Relaxed structures from a DFT study of a single Cu adatom on Zr(0001)

They can include metastable forms and reference structures, such as a clean host or a free molecule. Learned potentials proposed many of the starting structures, and made any amorphous part.

A clean slab (Zr64, net moment 1.9 μB), relaxed in r2SCAN+rVV10 with the first 32 atoms held:
64
Lattice="12.9348 0 0 6.4674 11.2019 0 0 0 23.2" pbc="T T F"
Zr 0 0 2
Zr 3.234 0 2
Zr 6.467 0 2
Zr 9.701 0 2
Zr 1.617 2.8 2
Zr 4.85 2.8 2
Zr 8.084 2.8 2
Zr 11.318 2.8 2
Zr 3.234 5.601 2
Zr 6.467 5.601 2
Zr 9.701 5.601 2
Zr 12.935 5.601 2
Zr 4.85 8.401 2
Zr 8.084 8.401 2
Zr 11.318 8.401 2
Zr 14.551 8.401 2
Zr 3.233 1.867 4.569
Zr 6.467 1.867 4.569
Zr 9.701 1.867 4.569
Zr 12.935 1.867 4.569
Zr 4.85 4.667 4.569
Zr 8.084 4.667 4.569
Zr 11.318 4.667 4.569
Zr 14.551 4.667 4.569
Zr 6.467 7.468 4.569
Zr 9.701 7.468 4.569
Zr 12.935 7.468 4.569
Zr 16.168 7.468 4.569
Zr 8.084 10.268 4.569
Zr 11.318 10.268 4.569
Zr 14.551 10.268 4.569
Zr 17.785 10.268 4.569
Zr 0 0 7.241
Zr 3.234 0 7.241
Zr 6.467 0 7.241
Zr 9.701 0 7.241
Zr 1.617 2.8 7.241
Zr 4.85 2.8 7.241
Zr 8.084 2.8 7.241
Zr 11.318 2.8 7.241
Zr 3.234 5.601 7.241
Zr 6.467 5.601 7.241
Zr 9.701 5.601 7.241
Zr 12.935 5.601 7.241
Zr 4.85 8.401 7.241
Zr 8.084 8.401 7.241
Zr 11.318 8.401 7.241
Zr 14.551 8.401 7.241
Zr 3.233 1.867 9.685
Zr 6.467 1.867 9.685
Zr 9.701 1.867 9.685
Zr 12.935 1.867 9.685
Zr 4.85 4.667 9.685
Zr 8.084 4.667 9.685
Zr 11.318 4.667 9.685
Zr 14.551 4.667 9.685
Zr 6.467 7.468 9.685
Zr 9.701 7.468 9.685
Zr 12.935 7.468 9.685
Zr 16.168 7.468 9.685
Zr 8.084 10.268 9.685
Zr 11.318 10.268 9.685
Zr 14.551 10.268 9.685
Zr 17.785 10.268 9.685

A clean slab (Zr64), relaxed in PBEsol with the first 32 atoms held:
64
Lattice="12.7396 0 0 6.3698 11.0328 0 0 0 22.8499" pbc="T T F"
Zr 0 0 1.97
Zr 3.185 0 1.97
Zr 6.37 0 1.97
Zr 9.555 0 1.97
Zr 1.592 2.758 1.97
Zr 4.777 2.758 1.97
Zr 7.962 2.758 1.97
Zr 11.147 2.758 1.97
Zr 3.185 5.516 1.97
Zr 6.37 5.516 1.97
Zr 9.555 5.516 1.97
Zr 12.739 5.516 1.97
Zr 4.777 8.275 1.97
Zr 7.962 8.275 1.97
Zr 11.147 8.275 1.97
Zr 14.332 8.275 1.97
Zr 3.185 1.839 4.5
Zr 6.37 1.839 4.5
Zr 9.555 1.839 4.5
Zr 12.739 1.839 4.5
Zr 4.777 4.597 4.5
Zr 7.962 4.597 4.5
Zr 11.147 4.597 4.5
Zr 14.332 4.597 4.5
Zr 6.37 7.355 4.5
Zr 9.555 7.355 4.5
Zr 12.739 7.355 4.5
Zr 15.924 7.355 4.5
Zr 7.962 10.113 4.5
Zr 11.147 10.113 4.5
Zr 14.332 10.113 4.5
Zr 17.517 10.113 4.5
Zr 0 0 7.138
Zr 3.185 0 7.138
Zr 6.37 0 7.138
Zr 9.555 0 7.138
Zr 1.592 2.758 7.138
Zr 4.777 2.758 7.138
Zr 7.962 2.758 7.138
Zr 11.147 2.758 7.138
Zr 3.185 5.516 7.138
Zr 6.37 5.516 7.138
Zr 9.555 5.516 7.138
Zr 12.739 5.516 7.138
Zr 4.777 8.275 7.138
Zr 7.962 8.275 7.138
Zr 11.147 8.275 7.138
Zr 14.332 8.275 7.138
Zr 3.185 1.839 9.552
Zr 6.37 1.839 9.552
Zr 9.555 1.839 9.552
Zr 12.739 1.839 9.552
Zr 4.777 4.597 9.552
Zr 7.962 4.597 9.552
Zr 11.147 4.597 9.552
Zr 14.332 4.597 9.552
Zr 6.37 7.355 9.552
Zr 9.555 7.355 9.552
Zr 12.739 7.355 9.552
Zr 15.924 7.355 9.552
Zr 7.962 10.113 9.552
Zr 11.147 10.113 9.552
Zr 14.332 10.113 9.552
Zr 17.517 10.113 9.552

A clean slab (Zr64, net moment 14.2 μB), relaxed in RPBE with the first 32 atoms held:
64
Lattice="13.0396 0 0 6.5198 11.2926 0 0 0 23.3879" pbc="T T F"
Zr 0 0 2.016
Zr 3.26 0 2.016
Zr 6.52 0 2.016
Zr 9.78 0 2.016
Zr 1.63 2.823 2.016
Zr 4.89 2.823 2.016
Zr 8.149 2.823 2.016
Zr 11.409 2.823 2.016
Zr 3.26 5.646 2.016
Zr 6.52 5.646 2.016
Zr 9.78 5.646 2.016
Zr 13.039 5.646 2.016
Zr 4.89 8.47 2.016
Zr 8.149 8.47 2.016
Zr 11.409 8.47 2.016
Zr 14.669 8.47 2.016
Zr 3.26 1.882 4.606
Zr 6.52 1.882 4.606
Zr 9.78 1.882 4.606
Zr 13.039 1.882 4.606
Zr 4.89 4.705 4.606
Zr 8.149 4.705 4.606
Zr 11.409 4.705 4.606
Zr 14.669 4.705 4.606
Zr 6.52 7.528 4.606
Zr 9.78 7.528 4.606
Zr 13.039 7.528 4.606
Zr 16.299 7.528 4.606
Zr 8.149 10.352 4.606
Zr 11.409 10.352 4.606
Zr 14.669 10.352 4.606
Zr 17.929 10.352 4.606
Zr 0 0 7.305
Zr 3.26 0 7.305
Zr 6.52 0 7.305
Zr 9.78 0 7.305
Zr 1.63 2.823 7.305
Zr 4.89 2.823 7.305
Zr 8.149 2.823 7.305
Zr 11.409 2.823 7.305
Zr 3.26 5.646 7.305
Zr 6.52 5.646 7.305
Zr 9.78 5.646 7.305
Zr 13.039 5.646 7.305
Zr 4.89 8.47 7.305
Zr 8.149 8.47 7.305
Zr 11.409 8.47 7.305
Zr 14.669 8.47 7.305
Zr 3.26 1.882 9.751
Zr 6.52 1.882 9.751
Zr 9.78 1.882 9.751
Zr 13.039 1.882 9.751
Zr 4.89 4.705 9.751
Zr 8.149 4.705 9.751
Zr 11.409 4.705 9.751
Zr 14.669 4.705 9.751
Zr 6.52 7.528 9.751
Zr 9.78 7.528 9.751
Zr 13.039 7.528 9.751
Zr 16.299 7.528 9.751
Zr 8.149 10.352 9.751
Zr 11.409 10.352 9.751
Zr 14.669 10.352 9.751
Zr 17.929 10.352 9.751

A clean slab (Zr64, net moment 14.1 μB), relaxed in RPBE with the first 32 atoms held:
64
Lattice="13.0396 0 0 6.5198 11.2926 0 0 0 23.3879" pbc="T T F"
Zr 0 0 2.016
Zr 3.26 0 2.016
Zr 6.52 0 2.016
Zr 9.78 0 2.016
Zr 1.63 2.823 2.016
Zr 4.89 2.823 2.016
Zr 8.149 2.823 2.016
Zr 11.409 2.823 2.016
Zr 3.26 5.646 2.016
Zr 6.52 5.646 2.016
Zr 9.78 5.646 2.016
Zr 13.039 5.646 2.016
Zr 4.89 8.47 2.016
Zr 8.149 8.47 2.016
Zr 11.409 8.47 2.016
Zr 14.669 8.47 2.016
Zr 3.26 1.882 4.606
Zr 6.52 1.882 4.606
Zr 9.78 1.882 4.606
Zr 13.039 1.882 4.606
Zr 4.89 4.705 4.606
Zr 8.149 4.705 4.606
Zr 11.409 4.705 4.606
Zr 14.669 4.705 4.606
Zr 6.52 7.528 4.606
Zr 9.78 7.528 4.606
Zr 13.039 7.528 4.606
Zr 16.299 7.528 4.606
Zr 8.149 10.352 4.606
Zr 11.409 10.352 4.606
Zr 14.669 10.352 4.606
Zr 17.929 10.352 4.606
Zr 0 0 7.305
Zr 3.26 0 7.305
Zr 6.52 0 7.305
Zr 9.78 0 7.305
Zr 1.63 2.823 7.305
Zr 4.89 2.823 7.305
Zr 8.149 2.823 7.305
Zr 11.409 2.823 7.305
Zr 3.26 5.646 7.305
Zr 6.52 5.646 7.305
Zr 9.78 5.646 7.305
Zr 13.039 5.646 7.305
Zr 4.89 8.47 7.305
Zr 8.149 8.47 7.305
Zr 11.409 8.47 7.305
Zr 14.669 8.47 7.305
Zr 3.26 1.882 9.751
Zr 6.52 1.882 9.751
Zr 9.78 1.882 9.751
Zr 13.039 1.882 9.751
Zr 4.89 4.705 9.751
Zr 8.149 4.705 9.751
Zr 11.409 4.705 9.751
Zr 14.669 4.705 9.751
Zr 6.52 7.528 9.751
Zr 9.78 7.528 9.751
Zr 13.039 7.528 9.751
Zr 16.299 7.528 9.751
Zr 8.149 10.352 9.751
Zr 11.409 10.352 9.751
Zr 14.669 10.352 9.751
Zr 17.929 10.352 9.751
